Relaxed structures from a DFT study of these cases:
- the reaction Zr* + pyridine(g) → Zr(py)* (py = pyridine) at the added Zr atom (originally bonded to 6 F) on β-ZrF4(100) with one added ZrF4 unit
- the reaction Zr(py)* + 4 F* → ZrF4(py)(g) (py = pyridine) at the added Zr atom (originally bonded to 6 F) on β-ZrF4(100) with one added ZrF4 unit
- the reaction Zr* + 4 F* → ZrF4(g) at the added Zr atom (originally bonded to 6 F) on β-ZrF4(100) with one added ZrF4 unit
- the reaction Zr* + 4 F* + pyridine(g) → ZrF4(py)(g) (py = pyridine) at the added Zr atom (originally bonded to 6 F) on β-ZrF4(100) with one added ZrF4 unit
- the etch reaction ZrF4(s) + pyridine(g) → ZrF4(py)(g) (py = pyridine) of bulk ZrF4 (C2/c)
- the added Zr atom (originally bonded to 6 F) carrying 1 py (py = pyridine) on β-ZrF4(100) with one added ZrF4 unit

They can include metastable forms and reference structures, such as a clean host or a free molecule. Learned potentials proposed many of the starting structures, and made any amorphous part.

A slab (C5F132H5NZr33), relaxed in r2SCAN+rVV10 with the first 54 atoms held:
176
Lattice="12.5928 0 0 3.1541 12.1914 0 0 0 35" pbc="T T F"
F 8.293 0.229 6.013
F 3.203 1.425 6
F 3.574 6.325 6.014
F 11.076 7.521 6
F 10.513 4.226 6.604
F 6.764 6.041 6.618
F 5.794 10.322 6.604
F 14.638 12.137 6.617
F 1.495 4.386 6.896
F 9.369 10.482 6.896
F 5.878 0.895 7.079
F 13.751 6.991 7.079
F 4.005 3.724 7.285
F 11.879 9.819 7.285
Zr 4.113 1.719 7.613
Zr 2.83 5.574 7.57
Zr 11.987 7.815 7.613
Zr 10.704 11.67 7.57
F 10.845 2.102 8.087
F 6.126 8.197 8.088
F 8.74 5.354 8.188
F 4.021 11.45 8.188
F 11.486 5.972 8.32
F 6.767 12.068 8.32
F 4.787 5.819 8.4
F 12.66 11.915 8.4
Zr 11.532 0.152 8.48
Zr 10.416 4.125 8.471
Zr 6.812 6.248 8.48
Zr 5.697 10.221 8.471
F 7.436 0.999 9.049
F 2.662 2.151 9
F 2.717 7.094 9.049
F 10.536 8.247 9.001
F 0.376 1.393 9.327
F 5.309 2.244 9.284
F 8.855 3.015 9.265
F 12.305 3.808 9.312
F 6.688 4.335 9.289
F 8.249 7.488 9.327
F 13.182 8.34 9.285
F 4.135 9.111 9.265
F 7.586 9.904 9.312
F 14.561 10.431 9.289
F 2.225 4.56 9.396
F 10.1 10.656 9.396
F 10.72 0.757 10.428
Zr 7.088 2.545 10.386
Zr 1.327 2.974 10.4
F 10.132 5.055 10.414
F 6.001 6.853 10.428
Zr 2.369 8.641 10.386
Zr 9.201 9.069 10.4
F 5.413 11.15 10.414
F 6.206 0.951 11.428
F 1.822 1.185 11.439
F 14.06 7.055 11.438
F 8.639 1.643 11.491
F 3.085 3.326 11.503
F 8.032 4.051 11.47
F 13.376 4.649 11.518
F 9.703 7.291 11.458
F 3.915 7.736 11.501
F 10.988 9.46 11.455
F 3.311 10.146 11.474
F 8.685 10.741 11.537
F 12.28 2.454 11.562
F 5.631 3.484 11.564
F 7.56 8.556 11.565
F 13.501 9.556 11.558
Zr 4.663 11.49 12.343
F 12.207 0.088 12.383
Zr 10.602 1.462 12.371
F 10.295 3.488 12.392
Zr 9.38 5.385 12.358
F 7.49 6.186 12.366
Zr 5.891 7.56 12.359
F 5.569 9.581 12.387
F 6.663 11.798 12.748
F 12.957 11.774 12.748
F 5.088 5.695 12.752
F 11.391 5.696 12.768
F 4.592 1.791 13.123
F 2.684 5.158 13.094
Zr 13.403 5.976 13.138
Zr 4.31 3.821 13.181
F 12.496 7.891 13.236
Zr 12.158 9.911 13.169
F 10.557 11.298 13.16
Zr 8.677 12.097 13.15
F 1.516 0.68 13.948
F 6.876 1.312 13.937
F 2.228 7.327 13.928
F 10.421 8.929 13.853
F 9.295 1.772 13.99
F 13.103 4.015 13.989
F 9.369 6.717 13.982
F 4.602 7.891 14.003
F 14.156 9.759 14.017
F 8.26 10.18 13.988
F 11.8 1.877 14.07
F 2.705 2.843 14.103
F 6.197 3.664 14.12
F 8.641 4.288 14.053
F 7.081 7.948 14.077
F 3.958 10.436 14.07
F 4.853 0.244 15.109
Zr 0.974 2.319 15.13
F 4.134 4.671 15.094
F 12.786 6.21 15.09
Zr 8.841 8.461 15.086
Zr 3.081 8.801 15.071
F 12.041 10.553 15.104
Zr 7.821 2.694 15.16
F 9.736 10.128 16.01
F 0.17 0.654 16.147
F 8.101 0.788 16.124
F 10.574 7.724 16.131
F 13.914 8.252 16.093
F 4.859 9.23 16.205
F 2.575 1.453 16.26
F 6.08 2.241 16.282
F 9.558 2.959 16.254
F 1.871 3.923 16.259
F 8.206 6.832 16.253
F 3.524 7.066 16.258
F 12.161 3.059 16.453
F 7.461 4.287 16.498
F 7.478 9.191 16.453
F 2.661 10.228 16.539
Zr 4.495 1.145 17.039
Zr 12.37 7.202 17.003
F 13.279 11.786 17.002
Zr 3.354 5.14 17.053
F 11.387 5.39 17.053
Zr 11.168 11.14 17.142
F 5.419 5.504 17.201
F 6.746 11.468 17.156
F 4.07 3.187 17.341
F 12.17 9.338 17.38
F 14.075 6.086 17.46
F 9.301 12.165 17.525
Zr 15.108 11.843 17.816
Zr 7.357 5.848 17.905
Zr 5.926 9.703 17.879
Zr 10.742 3.538 17.978
F 6.307 7.643 18.041
F 4.489 11.364 18.077
F 9.224 4.987 18.187
F 11.707 1.549 18.407
F 10.001 9.788 18.506
F 4.17 1.133 18.914
F 9.409 2.55 18.93
F 3.447 5.216 18.929
F 12.014 7.221 18.854
F 11.592 11.823 18.858
F 8.576 7.287 19
F 4.663 9.159 19.188
F 7.438 9.895 19.215
F 11.858 4.086 19.4
F 6.835 5.044 19.531
F 14.634 11.035 19.454
Zr 9.172 8.899 20.18
H 8.177 11.869 20.475
H 5.898 1.935 20.946
C 9.171 11.998 20.883
C 6.512 1.068 21.15
F 10.626 8.085 21.065
N 9.894 10.883 21.086
F 7.862 8.721 21.538
C 11.136 10.999 21.589
C 7.8 1.187 21.654
H 11.686 10.077 21.724
H 8.225 2.164 21.846
C 8.538 0.036 21.891
H 9.546 0.081 22.278

A slab (C5F132H5NZr33), relaxed in r2SCAN+rVV10 with the first 54 atoms held:
176
Lattice="12.5928 0 0 3.1541 12.1914 0 0 0 35" pbc="T T F"
F 8.293 0.229 6.013
F 3.203 1.425 6
F 3.574 6.325 6.014
F 11.076 7.521 6
F 10.513 4.226 6.604
F 6.764 6.041 6.618
F 5.794 10.322 6.604
F 14.638 12.137 6.617
F 1.495 4.386 6.896
F 9.369 10.482 6.896
F 5.878 0.895 7.079
F 13.751 6.991 7.079
F 4.005 3.724 7.285
F 11.879 9.819 7.285
Zr 4.113 1.719 7.613
Zr 2.83 5.574 7.57
Zr 11.987 7.815 7.613
Zr 10.704 11.67 7.57
F 10.845 2.102 8.087
F 6.126 8.197 8.088
F 8.74 5.354 8.188
F 4.021 11.45 8.188
F 11.486 5.972 8.32
F 6.767 12.068 8.32
F 4.787 5.819 8.4
F 12.66 11.915 8.4
Zr 11.532 0.152 8.48
Zr 10.416 4.125 8.471
Zr 6.812 6.248 8.48
Zr 5.697 10.221 8.471
F 7.436 0.999 9.049
F 2.662 2.151 9
F 2.717 7.094 9.049
F 10.536 8.247 9.001
F 0.376 1.393 9.327
F 5.309 2.244 9.284
F 8.855 3.015 9.265
F 12.305 3.808 9.312
F 6.688 4.335 9.289
F 8.249 7.488 9.327
F 13.182 8.34 9.285
F 4.135 9.111 9.265
F 7.586 9.904 9.312
F 14.561 10.431 9.289
F 2.225 4.56 9.396
F 10.1 10.656 9.396
F 10.72 0.757 10.428
Zr 7.088 2.545 10.386
Zr 1.327 2.974 10.4
F 10.132 5.055 10.414
F 6.001 6.853 10.428
Zr 2.369 8.641 10.386
Zr 9.201 9.069 10.4
F 5.413 11.15 10.414
F 6.204 0.951 11.427
F 1.823 1.185 11.439
F 14.058 7.053 11.435
F 8.639 1.642 11.491
F 3.084 3.329 11.503
F 8.032 4.05 11.471
F 13.377 4.649 11.519
F 9.703 7.291 11.458
F 3.914 7.735 11.502
F 10.989 9.461 11.453
F 3.311 10.146 11.475
F 8.684 10.742 11.537
F 12.281 2.454 11.563
F 5.63 3.485 11.563
F 7.56 8.556 11.565
F 13.501 9.555 11.558
Zr 4.663 11.49 12.342
F 12.208 0.088 12.383
Zr 10.602 1.461 12.371
F 10.296 3.487 12.39
Zr 9.38 5.385 12.358
F 7.49 6.185 12.365
Zr 5.891 7.56 12.359
F 5.569 9.581 12.385
F 6.662 11.799 12.749
F 12.957 11.775 12.746
F 5.087 5.696 12.755
F 11.391 5.695 12.769
F 4.591 1.791 13.124
F 2.685 5.158 13.102
Zr 13.403 5.977 13.137
Zr 8.677 12.097 13.15
Zr 4.31 3.82 13.181
F 12.493 7.891 13.236
Zr 12.158 9.912 13.167
F 10.557 11.3 13.156
F 1.515 0.679 13.949
F 6.875 1.312 13.936
F 2.228 7.335 13.916
F 10.419 8.931 13.851
F 9.295 1.772 13.99
F 13.1 4.016 13.989
F 9.369 6.718 13.982
F 4.607 7.893 14.006
F 14.154 9.761 14.017
F 8.26 10.182 13.988
F 11.799 1.876 14.07
F 2.701 2.843 14.097
F 6.202 3.665 14.115
F 8.646 4.288 14.054
F 7.083 7.947 14.075
F 3.963 10.433 14.073
F 4.853 0.245 15.11
Zr 0.973 2.321 15.128
F 4.138 4.655 15.099
F 12.793 6.212 15.09
Zr 8.84 8.462 15.085
Zr 3.08 8.801 15.069
F 12.037 10.555 15.102
Zr 7.82 2.694 15.16
F 9.734 10.127 16.012
F 0.173 0.657 16.148
F 8.093 0.79 16.122
F 10.579 7.727 16.127
F 13.919 8.248 16.093
F 3.518 7.05 16.245
F 4.841 9.216 16.234
F 2.577 1.458 16.257
F 6.076 2.246 16.281
F 9.556 2.955 16.257
F 1.869 3.925 16.258
F 8.21 6.835 16.255
F 7.471 9.193 16.446
F 12.16 3.058 16.453
F 7.461 4.29 16.496
F 15.239 10.24 16.521
Zr 4.495 1.145 17.041
F 11.388 5.391 17.047
Zr 12.371 7.202 17.002
F 13.274 11.799 16.993
Zr 3.353 5.137 17.055
Zr 11.17 11.14 17.141
F 5.419 5.502 17.203
F 6.737 11.471 17.153
F 4.067 3.185 17.354
F 12.181 9.342 17.373
F 14.073 6.088 17.47
F 9.298 12.163 17.526
Zr 15.101 11.845 17.809
Zr 7.358 5.849 17.904
Zr 5.933 9.706 17.889
Zr 10.743 3.541 17.977
F 6.305 7.643 18.041
F 4.477 11.346 18.07
F 9.226 4.989 18.183
F 11.704 1.549 18.408
F 10.022 9.785 18.507
F 11.992 7.229 18.849
F 4.166 1.126 18.915
F 9.413 2.558 18.939
F 3.449 5.226 18.93
F 11.594 11.831 18.853
F 8.579 7.288 18.998
F 7.471 9.903 19.196
F 4.73 9.185 19.261
F 11.869 4.091 19.392
F 14.623 11.02 19.438
F 6.841 5.044 19.531
Zr 9.184 8.897 20.177
H 8.169 11.862 20.481
C 9.163 11.997 20.885
H 5.877 1.933 20.957
F 10.631 8.087 21.079
N 9.894 10.886 21.083
C 6.497 1.07 21.155
F 7.862 8.725 21.525
C 11.137 11.009 21.584
C 7.785 1.195 21.656
H 11.693 10.089 21.714
C 8.531 0.048 21.889
H 8.203 2.174 21.852
H 9.539 0.098 22.275

A slab (C5F132H5NZr33), relaxed in r2SCAN+rVV10 with the first 54 atoms held:
176
Lattice="12.5928 0 0 3.1541 12.1914 0 0 0 35" pbc="T T F"
F 8.293 0.229 6.013
F 3.203 1.425 6
F 3.574 6.325 6.014
F 11.076 7.521 6
F 10.513 4.226 6.604
F 6.764 6.041 6.618
F 5.794 10.322 6.604
F 14.638 12.137 6.617
F 1.495 4.386 6.896
F 9.369 10.482 6.896
F 5.878 0.895 7.079
F 13.751 6.991 7.079
F 4.005 3.724 7.285
F 11.879 9.819 7.285
Zr 4.113 1.719 7.613
Zr 2.83 5.574 7.57
Zr 11.987 7.815 7.613
Zr 10.704 11.67 7.57
F 10.845 2.102 8.087
F 6.126 8.197 8.088
F 8.74 5.354 8.188
F 4.021 11.45 8.188
F 11.486 5.972 8.32
F 6.767 12.068 8.32
F 4.787 5.819 8.4
F 12.66 11.915 8.4
Zr 11.532 0.152 8.48
Zr 10.416 4.125 8.471
Zr 6.812 6.248 8.48
Zr 5.697 10.221 8.471
F 7.436 0.999 9.049
F 2.662 2.151 9
F 2.717 7.094 9.049
F 10.536 8.247 9.001
F 0.376 1.393 9.327
F 5.309 2.244 9.284
F 8.855 3.015 9.265
F 12.305 3.808 9.312
F 6.688 4.335 9.289
F 8.249 7.488 9.327
F 13.182 8.34 9.285
F 4.135 9.111 9.265
F 7.586 9.904 9.312
F 14.561 10.431 9.289
F 2.225 4.56 9.396
F 10.1 10.656 9.396
F 10.72 0.757 10.428
Zr 7.088 2.545 10.386
Zr 1.327 2.974 10.4
F 10.132 5.055 10.414
F 6.001 6.853 10.428
Zr 2.369 8.641 10.386
Zr 9.201 9.069 10.4
F 5.413 11.15 10.414
F 6.194 0.956 11.426
F 1.821 1.182 11.441
F 14.061 7.053 11.447
F 9.709 7.295 11.447
F 10.997 9.464 11.446
F 8.639 1.638 11.488
F 3.083 3.326 11.506
F 8.032 4.046 11.469
F 13.38 4.644 11.535
F 3.912 7.737 11.508
F 3.31 10.146 11.477
F 8.69 10.739 11.541
F 12.285 2.452 11.563
F 5.625 3.484 11.564
F 7.556 8.557 11.556
F 13.503 9.559 11.553
Zr 9.381 5.388 12.348
Zr 4.665 11.486 12.348
F 12.212 0.087 12.391
Zr 10.607 1.463 12.369
F 10.3 3.488 12.38
F 7.488 6.183 12.353
Zr 5.889 7.559 12.359
F 5.566 9.579 12.386
F 6.667 11.797 12.747
F 12.967 11.775 12.746
F 5.081 5.699 12.763
F 11.394 5.694 12.767
F 4.584 1.794 13.145
F 2.682 5.157 13.107
F 10.565 11.311 13.148
Zr 4.306 3.823 13.187
Zr 13.398 5.978 13.156
F 12.495 7.891 13.233
Zr 12.163 9.913 13.157
Zr 8.679 12.101 13.155
F 10.426 8.946 13.838
F 6.877 1.327 13.919
F 9.374 6.732 13.95
F 2.225 7.315 13.943
F 1.526 0.671 13.956
F 9.305 1.781 13.975
F 13.097 4.039 14.032
F 8.652 4.303 14.038
F 4.612 7.889 14.029
F 7.086 7.963 14.045
F 14.158 9.739 14.021
F 8.275 10.191 13.99
F 11.817 1.88 14.073
F 2.682 2.848 14.098
F 6.205 3.682 14.097
F 3.975 10.419 14.092
F 4.868 0.232 15.125
Zr 0.984 2.31 15.139
Zr 7.823 2.71 15.136
F 4.124 4.627 15.119
F 12.74 6.243 15.12
Zr 8.843 8.465 15.069
Zr 3.084 8.788 15.092
F 12.041 10.581 15.088
F 9.766 10.084 16.047
F 8.119 0.832 16.088
F 10.587 7.694 16.071
F 13.911 8.215 16.105
F 0.216 0.642 16.156
F 9.565 2.994 16.221
F 8.17 6.816 16.173
F 2.61 1.458 16.268
F 6.067 2.268 16.259
F 1.847 3.941 16.295
F 3.481 7.011 16.264
F 4.805 9.169 16.342
F 7.451 9.193 16.393
F 12.16 3.03 16.467
F 7.442 4.296 16.452
F 15.214 10.233 16.502
F 13.336 11.861 16.889
Zr 12.328 7.209 17.025
Zr 4.533 1.148 17.071
Zr 3.34 5.123 17.089
F 11.419 5.377 17.114
Zr 11.232 11.182 17.104
F 5.393 5.459 17.224
F 12.239 9.357 17.344
F 6.787 11.47 17.264
F 4.051 3.181 17.399
F 9.369 12.187 17.478
F 13.993 6.133 17.585
Zr 15.116 11.826 17.806
Zr 7.365 5.835 17.864
Zr 6.014 9.677 17.945
Zr 10.737 3.483 17.983
F 6.272 7.604 18.016
F 4.467 11.263 18.071
F 9.197 4.881 18.169
F 11.776 1.525 18.447
F 10.173 9.956 18.533
F 8.703 7.24 18.718
F 11.392 7.426 18.749
F 11.75 11.923 18.776
F 9.419 2.43 18.868
F 4.334 1.134 18.955
F 3.4 5.244 18.963
F 7.676 9.656 19.082
F 11.78 4.082 19.447
F 14.58 10.91 19.365
F 6.858 5.125 19.534
F 5.033 9.301 19.525
Zr 9.514 8.681 20.005
H 11.161 11.201 20.847
F 11.041 8.559 21.118
N 9.182 10.673 21.118
C 10.201 11.541 21.207
F 8.243 8.019 21.259
H 7.19 10.29 21.498
C 7.972 11.035 21.575
C 6.882 0.627 21.713
H 7.725 1.303 21.733
C 4.584 0.094 22.111
C 5.628 1.009 22.165
H 3.593 0.347 22.463
H 5.466 2.006 22.555

A slab (C5F132H5NZr33), relaxed in r2SCAN+rVV10 with the first 54 atoms held:
176
Lattice="12.5928 0 0 3.1541 12.1914 0 0 0 35" pbc="T T F"
F 8.293 0.229 6.013
F 3.203 1.425 6
F 3.574 6.325 6.014
F 11.076 7.521 6
F 10.513 4.226 6.604
F 6.764 6.041 6.618
F 5.794 10.322 6.604
F 14.638 12.137 6.617
F 1.495 4.386 6.896
F 9.369 10.482 6.896
F 5.878 0.895 7.079
F 13.751 6.991 7.079
F 4.005 3.724 7.285
F 11.879 9.819 7.285
Zr 4.113 1.719 7.613
Zr 2.83 5.574 7.57
Zr 11.987 7.815 7.613
Zr 10.704 11.67 7.57
F 10.845 2.102 8.087
F 6.126 8.197 8.088
F 8.74 5.354 8.188
F 4.021 11.45 8.188
F 11.486 5.972 8.32
F 6.767 12.068 8.32
F 4.787 5.819 8.4
F 12.66 11.915 8.4
Zr 11.532 0.152 8.48
Zr 10.416 4.125 8.471
Zr 6.812 6.248 8.48
Zr 5.697 10.221 8.471
F 7.436 0.999 9.049
F 2.662 2.151 9
F 2.717 7.094 9.049
F 10.536 8.247 9.001
F 0.376 1.393 9.327
F 5.309 2.244 9.284
F 8.855 3.015 9.265
F 12.305 3.808 9.312
F 6.688 4.335 9.289
F 8.249 7.488 9.327
F 13.182 8.34 9.285
F 4.135 9.111 9.265
F 7.586 9.904 9.312
F 14.561 10.431 9.289
F 2.225 4.56 9.396
F 10.1 10.656 9.396
F 10.72 0.757 10.428
Zr 7.088 2.545 10.386
Zr 1.327 2.974 10.4
F 10.132 5.055 10.414
F 6.001 6.853 10.428
Zr 2.369 8.641 10.386
Zr 9.201 9.069 10.4
F 5.413 11.15 10.414
F 14.08 7.046 11.43
F 9.706 7.293 11.441
F 6.193 0.985 11.466
F 1.841 1.194 11.458
F 8.64 1.627 11.483
F 3.104 3.359 11.483
F 5.614 3.494 11.545
F 8.034 4.029 11.471
F 3.927 7.744 11.51
F 10.988 9.422 11.457
F 3.318 10.143 11.477
F 8.663 10.75 11.522
F 12.288 2.456 11.564
F 13.416 4.628 11.574
F 7.552 8.558 11.552
F 13.509 9.587 11.556
Zr 9.384 5.388 12.333
F 7.492 6.172 12.317
F 12.226 0.099 12.36
Zr 10.608 1.469 12.361
F 10.299 3.485 12.367
Zr 5.893 7.558 12.369
F 5.581 9.594 12.413
Zr 4.67 11.485 12.351
F 5.085 5.699 12.809
F 11.393 5.68 12.76
F 6.675 11.804 12.783
F 12.997 11.787 12.757
F 10.587 11.31 12.996
F 12.463 7.894 13.125
Zr 12.166 9.93 13.137
F 4.628 1.792 13.221
Zr 4.301 3.805 13.166
F 2.684 5.181 13.213
Zr 13.39 6.002 13.185
Zr 8.697 12.081 13.171
F 2.593 2.804 13.948
F 9.392 6.762 13.925
F 2.215 7.431 13.863
F 1.489 0.61 13.992
F 9.294 1.8 13.969
F 6.28 3.632 14.021
F 8.67 4.349 14.027
F 4.635 7.941 14.044
F 7.126 7.904 14.028
F 10.545 9.01 14.011
F 8.388 10.153 13.985
F 6.919 1.205 14.063
F 11.803 1.861 14.083
F 13.051 4.07 14.085
F 14.007 9.76 14.132
F 3.888 10.405 14.072
F 4.896 0.167 15.15
Zr 0.976 2.31 15.126
Zr 7.847 2.754 15.142
F 4.183 4.427 15.122
F 12.755 6.344 15.108
Zr 8.875 8.392 15.11
Zr 3.07 8.796 15.12
F 11.925 10.918 15.062
F 9.638 3.15 16.126
F 3.54 6.923 16.094
F 10.564 7.6 16.07
F 2.666 1.416 16.188
F 6.067 2.288 16.241
F 1.936 3.785 16.239
F 14.038 8.209 16.2
F 7.302 9.183 16.2
F 9.687 10.022 16.226
F 0.222 0.687 16.253
F 8.271 0.975 16.276
F 8.173 6.847 16.304
F 15.056 10.419 16.426
F 12.174 3.08 16.498
F 7.464 4.306 16.46
F 4.65 9.185 16.479
Zr 3.357 5.099 17.041
F 12.107 9.383 17.016
Zr 11.173 11.206 16.984
Zr 4.534 1.179 17.05
F 5.41 5.475 17.133
Zr 12.401 7.26 17.171
F 6.83 11.469 17.235
F 14.063 5.901 17.295
F 11.509 5.426 17.371
F 6.282 0.046 17.456
F 4.057 3.166 17.476
F 13.094 11.747 17.646
Zr 6.121 9.68 17.909
Zr 15.168 11.816 17.892
Zr 10.711 3.494 17.979
Zr 7.305 5.805 17.954
F 6.171 7.618 18.011
F 4.497 11.186 18.065
F 9.181 4.904 18.204
F 11.759 1.524 18.457
F 9.333 2.33 18.632
F 10.836 7.713 18.591
F 8.06 9.581 18.636
F 13.342 7.784 18.743
F 10.686 10.456 18.788
F 4.358 1.08 18.925
F 3.459 5.363 18.903
F 8.344 7.137 19.109
F 6.686 4.817 19.43
F 11.575 3.964 19.602
F 14.927 11.04 19.595
F 5.619 9.554 19.725
Zr 9.591 8.744 19.944
H 11.976 7.007 21.021
N 11.626 9.043 21.009
F 9.063 10.236 21
H 11.408 11.09 21.125
C 12.367 7.971 21.322
F 9.43 7.512 21.376
C 12.055 10.26 21.377
C 13.573 8.078 21.988
C 13.246 10.445 22.051
H 14.147 7.186 22.2
H 13.558 11.445 22.319
C 14.025 9.337 22.353
H 14.972 9.455 22.864

A molecule (C5F4H5NZr), relaxed in r2SCAN+rVV10:
16
C5F4H5NZr
Zr 1.382 -1.37 -1.878
F 0.116 -0.499 -3.018
F 2.788 -0.241 -1.204
F 2.406 -2.37 -3.153
F 0.686 -2.844 -0.853
N 0.186 -0.169 -0.126
C -0.896 -0.704 0.456
C -1.672 -0.009 1.368
C -1.316 1.293 1.692
C -0.194 1.849 1.095
C 0.529 1.086 0.193
H -1.123 -1.727 0.181
H -2.535 -0.485 1.812
H -1.902 1.863 2.403
H 0.124 2.858 1.321
H 1.42 1.47 -0.288
